Relaxed structures from a DFT study of a Si vacancy near the interface of SiO2 on Si(110)

They can include metastable forms and reference structures, such as a clean host or a free molecule. Learned potentials proposed many of the starting structures, and made any amorphous part.

A periodic cell (H6O73Si151, charge -3, net moment 1 μB), relaxed in r2SCAN:
230
Lattice="10.8886 0 0 0 11.5491 0 -0.1241 0.8352 31.0585" pbc="T T T"
Si 7.954 2.162 0.646
Si 1.54 4.095 0.553
Si 1.519 0.316 0.653
Si 2.888 6.046 0.699
Si 7.976 6.086 0.653
Si 1.46 7.897 0.708
Si 2.748 9.869 0.746
Si 2.927 2.198 0.794
Si 8.088 9.922 0.837
Si 6.654 0.213 0.852
Si 6.697 4.134 0.874
Si 6.698 8.038 0.873
Si 0.044 0.298 2.535
Si 9.527 2.198 2.461
Si 0.062 4.116 2.461
Si 9.539 6.039 2.469
Si 0.021 7.954 2.584
Si 4.098 6.031 2.719
Si 4.024 9.884 2.728
Si 9.565 9.908 2.652
Si 5.388 0.246 2.792
Si 4.082 2.201 2.81
Si 5.439 4.113 2.818
Si 5.413 7.986 2.802
Si 8.229 2.189 4.495
Si 1.327 4.124 4.502
Si 8.227 6.038 4.491
Si 1.325 0.279 4.556
Si 6.858 0.267 4.61
Si 2.674 2.199 4.645
Si 6.878 4.115 4.636
Si 2.696 6.039 4.592
Si 1.34 7.962 4.565
Si 6.866 7.967 4.631
Si 2.672 9.897 4.619
Si 8.22 9.896 4.606
Si 0.027 0.262 6.535
Si 5.473 0.273 6.521
Si 4.096 2.199 6.528
Si 9.551 2.185 6.474
Si 0.015 4.117 6.468
Si 5.481 4.114 6.535
Si 4.106 6.043 6.502
Si 9.548 6.048 6.46
Si 0.024 7.965 6.516
Si 5.476 7.973 6.537
Si 4.095 9.899 6.511
Si 9.553 9.895 6.546
Si 6.827 0.271 8.448
Si 8.199 2.185 8.424
Si 1.393 4.118 8.402
Si 2.765 6.039 8.442
Si 8.182 6.048 8.392
Si 1.403 7.971 8.438
Si 1.381 0.27 8.494
Si 2.753 2.188 8.452
Si 6.837 4.114 8.455
Si 6.832 7.979 8.466
Si 2.76 9.902 8.456
Si 8.199 9.902 8.476
Si 0.015 4.117 10.323
Si 9.554 6.053 10.311
Si 4.113 2.19 10.368
Si 9.57 2.168 10.36
Si 5.497 4.1 10.386
Si 4.138 6.043 10.374
Si 0.028 7.981 10.363
Si 5.496 7.985 10.407
Si 4.116 9.893 10.39
Si 9.576 9.922 10.404
Si 5.489 11.816 10.383
Si 0.085 11.824 10.493
Si 2.705 2.156 12.242
Si 8.179 6.047 12.227
Si 1.366 4.108 12.255
Si 6.89 4.072 12.295
Si 2.715 6.045 12.252
Si 1.375 7.989 12.305
Si 6.885 8.02 12.331
Si 2.727 9.928 12.295
Si 6.876 11.804 12.297
Si 8.305 2.139 12.357
Si 8.313 9.933 12.398
Si 1.339 11.815 12.558
Si 4.067 2.185 14.135
Si 5.423 4.095 14.14
Si 9.533 6.049 14.13
Si 4.109 6.059 14.142
Si -0.032 4.094 14.165
Si -0.028 7.981 14.222
Si 5.427 7.992 14.206
Si 5.422 11.819 14.158
Si 9.771 2.008 14.275
Si 4.038 9.89 14.25
Si 9.732 10.05 14.357
Si 0.633 11.81 15.234
Si 2.547 1.985 15.899
Si 8.225 2.206 16.019
Si 1.491 4.075 15.951
Si 6.779 4.071 16.033
Si 2.725 6.037 16.038
Si 8.061 6.03 15.969
Si 8.067 9.867 16.032
Si 2.471 10.015 16.048
Si 6.811 11.845 16.047
Si 1.332 7.947 16.145
Si 6.698 7.965 16.179
Si 10.78 11.779 17.7
Si 3.984 2.103 17.84
Si 0.17 4.17 17.837
Si 9.475 5.895 17.788
Si 9.63 2.292 17.907
Si 5.395 4.02 17.934
Si 10.632 7.942 17.948
Si 9.353 9.95 17.938
Si 5.409 11.772 17.92
Si 4.042 5.941 17.956
Si 3.906 9.979 18
Si 5.231 7.935 18.085
O 0.985 11.578 18.967
H 3.161 2.134 19.093
O 8.529 5.454 19.095
O 8.663 2.707 19.206
O 6.334 3.966 19.319
O 0.949 4.379 19.315
O 3.129 5.895 19.34
O 6.325 11.666 19.312
O 8.506 10.098 19.372
O 3.166 10.257 19.489
O 6.043 7.708 19.552
Si 7.912 4.066 19.661
Si 1.738 10.717 20.111
Si 1.878 5.371 20.194
Si 0.255 7.97 20.206
Si 7.364 10.845 20.22
O 0.976 9.377 20.609
O 1.071 6.658 20.759
H 9.856 7.968 20.936
Si 6.067 8.19 21.073
O 6.623 9.707 21.123
O 8.146 4.13 21.252
O 7.998 11.901 21.285
O 2.417 4.566 21.496
O 1.823 11.6 21.486
O 4.59 8.192 21.769
O 6.931 7.205 22.072
O 3.041 2.128 22.348
O 4.892 4.008 22.37
Si 3.292 3.715 22.513
Si 8.658 4.597 22.678
Si 7.629 0.837 22.77
Si 1.997 0.977 22.79
O 6.535 2.018 22.795
O 9.143 6.151 22.767
O 9.905 3.715 23.188
Si 8.067 7.272 23.237
O 0.639 1.675 23.355
Si 6.033 3.432 23.374
Si 4.418 8.303 23.365
O 8.375 8.868 23.412
O 8.958 1.282 23.558
O 7.326 4.381 23.607
O 6.959 11.173 23.579
O 3.144 9.205 23.738
Si 10.156 2.291 23.916
O 4.119 6.831 24.004
O 5.771 8.922 24.031
O 2.885 4.052 24.065
O 2.597 11.708 24.069
Si 7.186 9.707 24.166
H 0.339 9.139 24.643
O 0.738 10.01 24.625
Si 2.339 10.235 24.688
O 5.306 3.284 24.829
O 7.827 6.861 24.819
Si 3.855 3.794 25.341
O 10.108 2.551 25.532
Si 3.59 6.69 25.53
O 1.984 6.954 25.623
O 7.585 9.898 25.726
O 10.282 7.181 25.927
O 9.079 4.9 26.12
O 3.962 5.225 26.111
Si 8.799 6.493 26.063
O 2.873 10.057 26.224
O 3.238 2.664 26.303
H 6.739 12.249 26.293
O 4.337 7.85 26.36
Si 9.469 3.447 26.722
Si 0.803 7.037 26.722
Si 6.792 10.868 26.769
O 5.308 10.292 26.931
Si 4.06 9.299 27.034
O 8.14 2.812 27.408
O 8.117 7.046 27.417
O 1.37 1.299 27.603
Si 2.651 2.269 27.744
O 0.875 5.758 27.678
O 1.044 8.302 27.685
O 10.495 3.581 27.973
O 7.5 10.811 28.221
O 9.87 12.001 28.369
O 2.187 3.629 28.498
O 9.717 9.399 28.512
O 3.754 1.479 28.628
Si 0.801 4.457 28.615
O 3.867 8.932 28.606
O 7.358 4.959 28.69
Si 7.458 3.362 28.779
Si 7.402 6.559 28.782
O 5.895 7.158 28.846
Si 0.546 12.11 28.781
O 5.941 2.826 28.854
Si 0.392 9.166 28.873
O 1.135 10.605 28.925
Si 8.945 10.771 28.901
Si 4.756 8.021 29.627
Si 4.818 2.048 29.711
O 8.319 2.935 30.093
O 8.286 6.984 30.082
O 0.679 1.315 30.205
O 0.568 4.854 30.162
O 0.516 8.494 30.329
O 3.752 7.026 30.417
O 8.854 10.854 30.501
O 5.545 0.884 30.56
O 5.531 9.005 30.642
H 3.549 10.706 30.647
O 4.014 3.03 30.707
H 5.61 5.027 30.8

A periodic cell (H6O73Si151, charge -3, net moment 1 μB), relaxed in r2SCAN:
230
Lattice="10.8886 0 0 0 11.5491 0 -0.1241 0.8352 31.0585" pbc="T T T"
Si 1.507 4.109 0.55
Si 1.486 0.329 0.638
Si 7.915 2.171 0.656
Si 2.854 6.059 0.705
Si 7.948 6.097 0.652
Si 1.423 7.911 0.689
Si 2.711 9.882 0.742
Si 2.892 2.212 0.794
Si 8.056 9.942 0.825
Si 6.61 0.223 0.859
Si 6.659 4.148 0.867
Si 6.672 8.05 0.876
Si 0.012 4.133 2.448
Si -0.001 0.315 2.513
Si 9.484 2.215 2.456
Si 9.498 6.057 2.47
Si 10.866 7.975 2.566
Si 9.524 9.927 2.639
Si 4.051 6.058 2.723
Si 3.972 9.9 2.733
Si 5.329 0.265 2.788
Si 4.033 2.225 2.815
Si 5.387 4.138 2.804
Si 5.367 8.011 2.796
Si 1.264 0.304 4.543
Si 8.167 2.213 4.475
Si 1.261 4.147 4.499
Si 8.168 6.062 4.489
Si 6.795 0.289 4.606
Si 2.615 2.225 4.648
Si 6.814 4.14 4.627
Si 2.63 6.065 4.583
Si 1.272 7.986 4.56
Si 6.806 7.993 4.63
Si 2.611 9.92 4.622
Si 8.166 9.92 4.586
Si 9.471 2.212 6.446
Si 5.401 0.296 6.514
Si 10.838 0.295 6.508
Si 4.027 2.223 6.535
Si 5.404 4.146 6.519
Si 10.821 4.146 6.455
Si 4.031 6.069 6.489
Si 9.467 6.077 6.468
Si 5.401 7.997 6.528
Si 10.833 7.992 6.508
Si 4.023 9.924 6.523
Si 9.478 9.921 6.53
Si 6.737 0.294 8.447
Si 8.098 2.226 8.374
Si 1.312 4.143 8.383
Si 6.742 4.149 8.444
Si 2.679 6.065 8.417
Si 8.093 6.085 8.404
Si 1.324 7.997 8.428
Si 8.111 9.924 8.449
Si 1.299 0.297 8.458
Si 2.675 2.215 8.458
Si 6.726 8.015 8.473
Si 2.676 9.932 8.468
Si 9.475 2.213 10.277
Si 10.839 4.146 10.31
Si 4.043 6.075 10.342
Si 9.489 6.083 10.311
Si -0.03 0.317 10.42
Si 5.381 0.292 10.38
Si 4.008 2.21 10.402
Si 5.392 4.13 10.377
Si -0.039 8.014 10.358
Si 5.353 8.028 10.406
Si 9.486 9.94 10.365
Si 3.953 9.961 10.461
Si 1.341 4.175 12.227
Si 2.679 6.109 12.25
Si 8.129 6.061 12.239
Si 2.587 2.173 12.29
Si 8.206 2.175 12.254
Si 6.815 4.101 12.258
Si 1.316 8.042 12.307
Si 6.774 8.006 12.287
Si 8.179 9.885 12.323
Si 6.812 11.809 12.252
Si 2.514 10.077 12.392
Si 0.947 0.446 12.614
Si 9.873 1.853 13.934
Si 4.049 2.185 14.148
Si -0.054 4.036 14.107
Si 9.537 6.045 14.131
Si 4.103 6.075 14.137
Si 9.665 10.13 14.147
Si 5.42 4.097 14.154
Si 5.398 8.022 14.212
Si 10.794 8.041 14.198
Si 4.001 9.938 14.244
Si 5.423 11.833 14.158
Si 8.398 2.086 15.853
Si 1.492 4.077 15.904
Si 1.197 11.864 15.901
Si 6.904 3.998 15.979
Si 8.079 6.027 15.969
Si 2.711 6.061 16.014
Si 8.153 9.876 15.964
Si 6.854 11.825 16.033
Si 2.744 2.092 16.092
Si 1.323 7.992 16.112
Si 6.733 7.991 16.173
Si 2.62 9.98 16.184
Si 9.694 2.278 17.84
Si 0.196 4.167 17.786
Si 9.537 5.927 17.772
Si 5.548 4.065 17.927
Si 4.088 5.939 17.907
Si 9.459 9.989 17.892
Si 4.172 2.176 17.977
Si 10.698 7.967 17.953
Si 0.058 11.809 17.959
Si 5.498 11.785 17.967
Si 5.289 7.931 18.114
Si 3.995 9.977 18.128
O 8.627 2.732 19.048
O 8.679 5.496 19.142
H 3.334 2.212 19.218
O 1.01 4.315 19.25
O 6.428 4.14 19.349
O 3.208 5.807 19.31
O 8.586 10.093 19.321
O 6.437 11.685 19.341
O 0.854 11.595 19.422
Si 8.015 4.106 19.642
O 6.106 7.644 19.566
O 3.163 10.283 19.563
Si 1.94 5.287 20.143
Si 0.322 7.898 20.218
Si 7.473 10.824 20.211
Si 1.776 10.639 20.33
O 1.119 6.557 20.718
O 1.079 9.239 20.764
H 9.906 7.881 20.92
Si 6.142 8.167 21.073
O 6.729 9.672 21.096
O 8.331 4.049 21.223
O 8.12 11.857 21.295
O 2.462 4.47 21.445
O 4.666 8.218 21.774
O 1.932 11.407 21.763
O 6.99 7.18 22.078
O 4.94 3.946 22.33
O 3.089 2.068 22.378
Si 3.341 3.663 22.488
Si 8.739 4.56 22.67
Si 7.706 0.8 22.766
O 6.599 1.971 22.778
O 9.198 6.12 22.778
Si 2.075 0.946 22.934
O 9.971 3.696 23.246
Si 8.116 7.235 23.248
Si 6.083 3.387 23.342
O 0.699 1.649 23.445
Si 4.484 8.32 23.371
O 8.451 8.829 23.438
O 7.371 4.347 23.544
O 9.02 1.255 23.576
O 7.034 11.131 23.564
O 3.261 9.286 23.755
H 0.434 9.582 23.89
Si 10.203 2.269 23.968
O 2.938 4.038 24.031
O 4.127 6.854 23.989
O 5.853 8.883 24.048
Si 7.26 9.677 24.18
O 2.672 11.754 24.257
O 0.836 9.85 24.72
O 5.351 3.26 24.8
O 7.826 6.815 24.815
Si 2.411 10.232 24.751
Si 3.902 3.782 25.313
Si 3.604 6.68 25.515
O 10.113 2.517 25.581
O 2.002 6.932 25.617
O 7.632 9.9 25.743
O 10.269 7.127 25.916
O 9.04 4.861 26.133
O 4.008 5.215 26.074
Si 8.791 6.459 26.068
H 6.686 12.226 26.247
O 3.27 2.669 26.287
O 2.88 10.026 26.293
O 4.355 7.821 26.369
Si 9.455 3.425 26.75
Si 0.798 7.042 26.688
Si 6.795 10.861 26.76
O 5.337 10.232 26.952
Si 4.078 9.257 27.062
O 8.127 2.782 27.434
O 8.104 7.032 27.415
O 1.373 1.308 27.572
Si 2.653 2.28 27.717
O 0.878 5.765 27.66
O 1.015 8.303 27.664
O 10.48 3.587 27.997
O 7.495 10.87 28.215
O 9.872 12.024 28.359
O 2.182 3.637 28.471
O 9.695 9.424 28.508
O 3.74 1.486 28.62
Si 0.801 4.472 28.599
O 3.853 8.896 28.625
O 7.374 4.952 28.707
Si 7.442 3.353 28.792
Si 7.399 6.552 28.785
Si 0.373 9.176 28.846
Si 0.552 12.121 28.755
O 5.913 2.851 28.864
O 5.885 7.133 28.863
O 1.126 10.612 28.902
Si 8.937 10.804 28.895
Si 4.747 7.994 29.644
Si 4.789 2.063 29.71
O 8.288 2.916 30.111
O 0.569 4.873 30.146
O 8.272 6.995 30.087
O 0.69 1.333 30.175
O 0.497 8.507 30.306
O 3.743 7.007 30.441
O 8.83 10.888 30.496
O 5.517 0.9 30.559
O 5.513 9.002 30.641
O 3.976 3.039 30.707
H 3.522 10.718 30.651
H 5.585 5.035 30.784

A periodic cell (H6O73Si151, charge -2), relaxed in r2SCAN:
230
Lattice="10.8886 0 0 0 11.5491 0 -0.1241 0.8352 31.0585" pbc="T T T"
Si 1.52 4.098 0.54
Si 1.504 0.321 0.625
Si 7.932 2.16 0.639
Si 7.965 6.086 0.645
Si 2.867 6.047 0.698
Si 1.441 7.902 0.681
Si 2.73 9.873 0.721
Si 6.627 0.212 0.842
Si 2.909 2.206 0.779
Si 8.071 9.93 0.815
Si 6.677 4.136 0.859
Si 6.689 8.037 0.869
Si 9.505 2.202 2.447
Si 0.033 4.118 2.444
Si 0.018 0.301 2.501
Si 9.521 6.043 2.459
Si -0.001 7.961 2.559
Si 9.543 9.912 2.628
Si 4.072 6.042 2.715
Si 3.998 9.886 2.71
Si 5.353 0.253 2.776
Si 4.055 2.211 2.8
Si 5.409 4.123 2.797
Si 5.389 7.995 2.79
Si 1.296 0.284 4.517
Si 8.195 2.2 4.473
Si 1.29 4.129 4.491
Si 8.196 6.044 4.476
Si 1.297 7.965 4.549
Si 6.823 0.274 4.593
Si 2.643 2.208 4.635
Si 6.841 4.124 4.617
Si 2.658 6.046 4.579
Si 6.833 7.972 4.619
Si 2.641 9.898 4.598
Si 8.189 9.902 4.57
Si 9.51 2.2 6.446
Si -0.023 0.275 6.471
Si 5.43 0.279 6.499
Si 4.063 2.208 6.515
Si -0.025 4.133 6.453
Si 5.441 4.125 6.513
Si 4.061 6.045 6.487
Si 9.496 6.048 6.455
Si 5.431 7.969 6.518
Si 10.858 7.969 6.497
Si 4.06 9.899 6.491
Si 9.508 9.9 6.508
Si 1.357 0.281 8.39
Si 6.775 0.276 8.427
Si 2.708 2.207 8.432
Si 8.146 2.196 8.383
Si 1.352 4.138 8.39
Si 6.768 4.108 8.45
Si 8.132 6.042 8.394
Si 2.73 6.066 8.431
Si 1.348 7.977 8.418
Si 2.718 9.898 8.429
Si 8.133 9.893 8.419
Si 6.778 7.971 8.45
Si 5.41 0.278 10.348
Si 9.509 2.184 10.311
Si -0.028 4.122 10.309
Si 9.512 6.061 10.311
Si 9.505 9.913 10.323
Si -0.003 11.805 10.309
Si 4 2.167 10.397
Si 5.392 4.105 10.373
Si 4.104 6.074 10.365
Si -0.01 7.986 10.353
Si 5.495 8.015 10.428
Si 4.078 9.894 10.364
Si 8.13 2.225 12.238
Si 1.323 4.076 12.248
Si 8.162 6.109 12.249
Si 6.804 11.83 12.238
Si 2.548 2.053 12.296
Si 6.793 4.165 12.262
Si 2.703 6.01 12.256
Si 1.362 7.945 12.292
Si 2.694 9.883 12.269
Si 6.939 8.133 12.359
Si 8.393 10.095 12.387
Si 1.121 11.635 12.375
Si 9.524 1.931 14.1
Si 4.022 2.137 14.131
Si 10.79 4.032 14.127
Si 5.378 4.086 14.15
Si 4.119 6.083 14.142
Si 9.572 6.156 14.128
Si 10.215 10.849 14.12
Si 5.468 8.026 14.224
Si -0.006 8.232 14.191
Si 4.037 9.9 14.232
Si 5.43 11.814 14.165
Si 1.444 4.042 15.915
Si 8.291 10.055 15.918
Si 2.62 2.006 16.002
Si 8.2 2.209 16.006
Si 6.797 4.119 16.022
Si 2.711 6.013 16.014
Si 8.082 6.098 15.952
Si 1.105 11.636 15.972
Si 1.314 7.928 16.135
Si 6.798 11.85 16.09
Si 6.835 8.12 16.154
Si 2.661 9.865 16.197
Si 0.173 4.179 17.823
Si 9.491 5.922 17.784
Si 4.044 2.138 17.934
Si 9.645 2.299 17.904
Si 5.43 4.066 17.946
Si 4.065 5.98 17.93
Si 10.66 7.963 17.974
Si 9.384 9.975 17.956
Si -0.043 11.781 18.035
Si 5.432 11.787 18
Si 5.337 7.953 18.101
Si 3.992 9.954 18.163
O 8.56 5.473 19.094
H 3.186 2.201 19.159
O 8.635 2.722 19.161
O 6.352 4.032 19.338
O 1.022 4.356 19.257
O 3.146 5.957 19.31
O 8.479 10.046 19.358
O 0.884 11.635 19.411
O 6.387 11.727 19.361
O 6.103 7.652 19.572
O 3.122 10.226 19.571
Si 7.934 4.092 19.665
Si 1.927 5.346 20.164
Si 0.269 7.911 20.246
Si 7.395 10.834 20.242
Si 1.754 10.643 20.343
O 1.065 6.577 20.764
O 0.998 9.276 20.772
H 9.841 7.891 20.922
Si 6.104 8.169 21.087
O 6.621 9.702 21.118
O 8.216 4.127 21.246
O 8.082 11.853 21.308
O 2.501 4.514 21.429
O 4.625 8.18 21.778
O 1.94 11.421 21.758
O 6.981 7.197 22.077
O 4.95 3.964 22.347
O 3.082 2.095 22.358
Si 3.349 3.687 22.489
Si 8.706 4.58 22.688
Si 7.694 0.806 22.786
O 6.604 1.99 22.795
O 9.183 6.135 22.794
Si 2.082 0.966 22.93
O 9.947 3.686 23.193
Si 8.103 7.257 23.254
O 0.702 1.665 23.429
Si 6.08 3.398 23.371
Si 4.457 8.316 23.377
O 8.428 8.853 23.43
O 9.028 1.241 23.572
O 7.367 4.356 23.602
O 7.01 11.148 23.589
O 3.234 9.284 23.753
Si 10.199 2.277 23.947
H 0.408 9.621 23.912
O 2.931 4.05 24.029
O 4.117 6.851 24.001
O 5.829 8.893 24.037
Si 7.235 9.686 24.187
O 2.682 11.767 24.245
O 0.824 9.891 24.734
O 5.334 3.258 24.817
O 7.817 6.844 24.822
Si 2.404 10.249 24.753
Si 3.885 3.788 25.32
Si 3.596 6.683 25.527
O 10.117 2.544 25.556
O 1.995 6.934 25.616
O 7.61 9.89 25.75
O 10.267 7.145 25.92
O 9.043 4.878 26.123
O 3.994 5.216 26.088
Si 8.79 6.476 26.066
O 3.244 2.672 26.284
O 2.878 10.039 26.292
H 6.7 12.229 26.272
O 4.346 7.829 26.376
Si 9.459 3.44 26.733
Si 0.796 7.048 26.691
Si 6.79 10.858 26.774
O 5.325 10.245 26.964
Si 4.07 9.266 27.067
O 8.134 2.789 27.416
O 8.105 7.039 27.417
O 1.368 1.305 27.577
Si 2.646 2.28 27.719
O 0.875 5.771 27.666
O 1.031 8.306 27.666
O 10.481 3.591 27.985
O 7.494 10.847 28.229
O 9.87 12.015 28.357
O 2.179 3.635 28.481
O 9.703 9.412 28.506
O 3.741 1.487 28.615
Si 0.798 4.473 28.597
O 3.853 8.897 28.632
O 7.379 4.949 28.707
Si 7.453 3.351 28.778
Si 7.404 6.549 28.782
Si 0.381 9.171 28.847
Si 0.548 12.117 28.756
O 5.928 2.839 28.854
O 5.892 7.131 28.865
O 1.127 10.611 28.915
Si 8.943 10.789 28.892
Si 4.752 7.992 29.64
Si 4.801 2.056 29.697
O 8.302 2.911 30.098
O 0.566 4.867 30.149
O 8.284 6.987 30.084
O 0.683 1.328 30.179
O 0.505 8.498 30.307
O 3.753 6.996 30.438
O 8.852 10.874 30.496
O 5.525 0.892 30.55
O 5.517 8.992 30.648
H 3.538 10.709 30.629
O 3.998 3.035 30.701
H 5.597 5.029 30.783

A periodic cell (H6O73Si151, charge -2), relaxed in r2SCAN:
230
Lattice="10.8886 0 0 0 11.5491 0 -0.1241 0.8352 31.0585" pbc="T T T"
Si 1.544 4.099 0.544
Si 1.526 0.321 0.648
Si 7.965 2.167 0.638
Si 7.986 6.093 0.643
Si 2.896 6.052 0.692
Si 1.466 7.903 0.7
Si 2.756 9.874 0.736
Si 6.662 0.218 0.85
Si 2.936 2.206 0.788
Si 8.094 9.926 0.831
Si 6.707 4.139 0.869
Si 6.702 8.041 0.868
Si 0.052 0.299 2.536
Si 9.538 2.201 2.459
Si 0.067 4.119 2.458
Si 9.549 6.043 2.463
Si 0.03 7.959 2.58
Si 9.574 9.91 2.647
Si 4.107 6.036 2.715
Si 4.033 9.888 2.722
Si 5.394 0.252 2.789
Si 4.089 2.207 2.809
Si 5.446 4.117 2.811
Si 5.42 7.992 2.799
Si 8.238 2.192 4.497
Si 1.33 4.124 4.505
Si 8.235 6.039 4.487
Si 1.332 0.279 4.562
Si 6.864 0.269 4.612
Si 2.683 2.202 4.647
Si 6.88 4.116 4.634
Si 2.703 6.04 4.589
Si 1.343 7.962 4.563
Si 6.871 7.969 4.629
Si 2.683 9.898 4.615
Si 8.232 9.897 4.602
Si 0.029 0.267 6.538
Si 5.477 0.271 6.521
Si 4.102 2.195 6.527
Si 9.555 2.186 6.476
Si 0.02 4.119 6.47
Si 5.486 4.112 6.535
Si 4.111 6.037 6.501
Si 9.552 6.044 6.459
Si 0.027 7.962 6.517
Si 5.479 7.968 6.534
Si 4.102 9.895 6.509
Si 9.561 9.893 6.547
Si 6.83 0.263 8.449
Si 8.205 2.18 8.427
Si 1.398 4.115 8.408
Si 2.778 6.036 8.445
Si 8.188 6.042 8.392
Si 1.407 7.962 8.443
Si 1.39 0.262 8.495
Si 2.759 2.184 8.451
Si 6.84 4.107 8.457
Si 6.833 7.969 8.466
Si 2.767 9.894 8.454
Si 8.201 9.895 8.474
Si 0.016 4.108 10.328
Si 9.554 6.043 10.313
Si 4.118 2.181 10.367
Si 9.576 2.157 10.365
Si 5.503 4.088 10.392
Si 4.148 6.036 10.383
Si 0.029 7.97 10.364
Si 5.505 7.982 10.412
Si 4.121 9.885 10.388
Si 9.576 9.909 10.404
Si 5.494 11.808 10.385
Si 0.084 11.806 10.497
Si 2.708 2.15 12.238
Si 8.177 6.036 12.228
Si 1.367 4.099 12.258
Si 6.895 4.057 12.303
Si 2.714 6.037 12.255
Si 1.373 7.979 12.305
Si 6.891 8.014 12.342
Si 2.73 9.917 12.289
Si 6.877 11.794 12.303
Si 8.315 2.121 12.364
Si 8.324 9.931 12.404
Si 1.349 11.804 12.556
Si 4.064 2.176 14.132
Si 5.42 4.087 14.141
Si 9.524 6.038 14.131
Si 4.105 6.05 14.143
Si -0.029 4.093 14.171
Si -0.029 7.963 14.224
Si 5.424 7.982 14.21
Si 4.036 9.881 14.244
Si 5.419 11.81 14.16
Si 9.777 2.009 14.301
Si 9.735 10.028 14.381
Si 0.612 11.805 15.252
Si 2.534 1.989 15.889
Si 8.215 2.201 16.032
Si 1.484 4.079 15.961
Si 6.77 4.066 16.035
Si 2.727 6.033 16.042
Si 8.055 6.022 15.97
Si 8.056 9.858 16.043
Si 2.453 10.001 16.027
Si 6.805 11.839 16.05
Si 1.32 7.932 16.15
Si 6.691 7.954 16.182
Si 10.756 11.775 17.705
Si 3.966 2.094 17.836
Si 9.463 5.889 17.794
Si 9.621 2.294 17.918
Si 5.383 4.009 17.935
Si 0.164 4.17 17.85
Si 9.339 9.94 17.949
Si 5.397 11.768 17.917
Si 4.037 5.934 17.964
Si 10.621 7.934 17.957
Si 3.885 9.981 17.99
Si 5.218 7.931 18.083
O 0.987 11.572 18.941
H 3.139 2.125 19.085
O 8.504 5.447 19.086
O 8.656 2.704 19.215
O 6.321 3.944 19.317
O 0.942 4.382 19.323
O 3.122 5.892 19.341
O 6.311 11.66 19.305
O 8.492 10.099 19.376
O 6.029 7.73 19.546
O 3.155 10.254 19.479
Si 7.896 4.059 19.668
Si 1.73 10.722 20.105
Si 1.874 5.372 20.205
Si 0.249 7.972 20.215
Si 7.351 10.849 20.226
O 0.963 9.385 20.601
O 1.07 6.663 20.763
H 9.849 7.969 20.94
Si 6.056 8.196 21.076
O 6.608 9.714 21.127
O 8.129 4.136 21.254
O 7.985 11.911 21.28
O 2.415 4.57 21.503
O 1.817 11.614 21.469
O 4.58 8.19 21.768
O 6.928 7.21 22.062
O 3.042 2.132 22.343
O 4.89 4.015 22.374
Si 3.292 3.718 22.519
Si 8.653 4.602 22.679
Si 7.624 0.844 22.771
Si 1.995 0.982 22.783
O 6.533 2.026 22.796
O 9.138 6.156 22.759
O 9.902 3.719 23.179
Si 8.063 7.278 23.23
O 0.638 1.68 23.346
Si 6.032 3.438 23.379
Si 4.412 8.303 23.366
O 8.369 8.874 23.404
O 8.958 1.286 23.552
O 7.325 4.388 23.612
O 6.956 11.178 23.578
O 3.135 9.202 23.738
Si 10.156 2.296 23.909
O 4.121 6.831 24.006
O 5.766 8.927 24.025
O 2.884 4.05 24.07
O 2.594 11.706 24.056
Si 7.181 9.711 24.162
H 0.331 9.145 24.644
O 0.733 10.015 24.628
Si 2.334 10.236 24.685
O 5.307 3.288 24.835
O 7.829 6.867 24.813
Si 3.856 3.798 25.346
O 10.111 2.557 25.525
Si 3.591 6.693 25.532
O 1.986 6.957 25.622
O 7.58 9.899 25.723
O 10.284 7.19 25.927
O 9.083 4.907 26.116
O 3.961 5.229 26.116
Si 8.802 6.5 26.056
O 2.873 10.064 26.221
O 3.242 2.667 26.31
H 6.742 12.254 26.294
O 4.337 7.854 26.363
Si 9.473 3.454 26.714
Si 0.806 7.045 26.72
Si 6.792 10.871 26.765
O 5.307 10.299 26.935
Si 4.059 9.305 27.03
O 8.144 2.819 27.403
O 8.118 7.051 27.412
O 1.372 1.305 27.61
Si 2.652 2.275 27.748
O 0.877 5.768 27.682
O 1.051 8.309 27.685
O 10.498 3.586 27.969
O 7.502 10.812 28.219
O 9.871 12.007 28.372
O 2.188 3.633 28.507
O 9.721 9.402 28.512
O 3.754 1.484 28.637
Si 0.802 4.463 28.611
O 3.868 8.94 28.606
O 7.367 4.965 28.7
Si 7.465 3.367 28.772
Si 7.408 6.566 28.775
O 5.901 7.163 28.849
Si 0.547 12.116 28.784
O 5.948 2.833 28.855
Si 0.396 9.171 28.87
O 1.136 10.612 28.937
Si 8.946 10.773 28.895
Si 4.76 8.028 29.619
Si 4.825 2.055 29.707
O 8.324 2.934 30.09
O 8.291 6.994 30.078
O 0.677 1.321 30.211
O 0.569 4.858 30.162
O 0.521 8.497 30.329
O 3.758 7.031 30.415
O 8.857 10.855 30.499
O 5.554 0.894 30.562
O 5.533 9.008 30.644
H 3.558 10.713 30.639
O 4.027 3.038 30.711
H 5.618 5.033 30.798
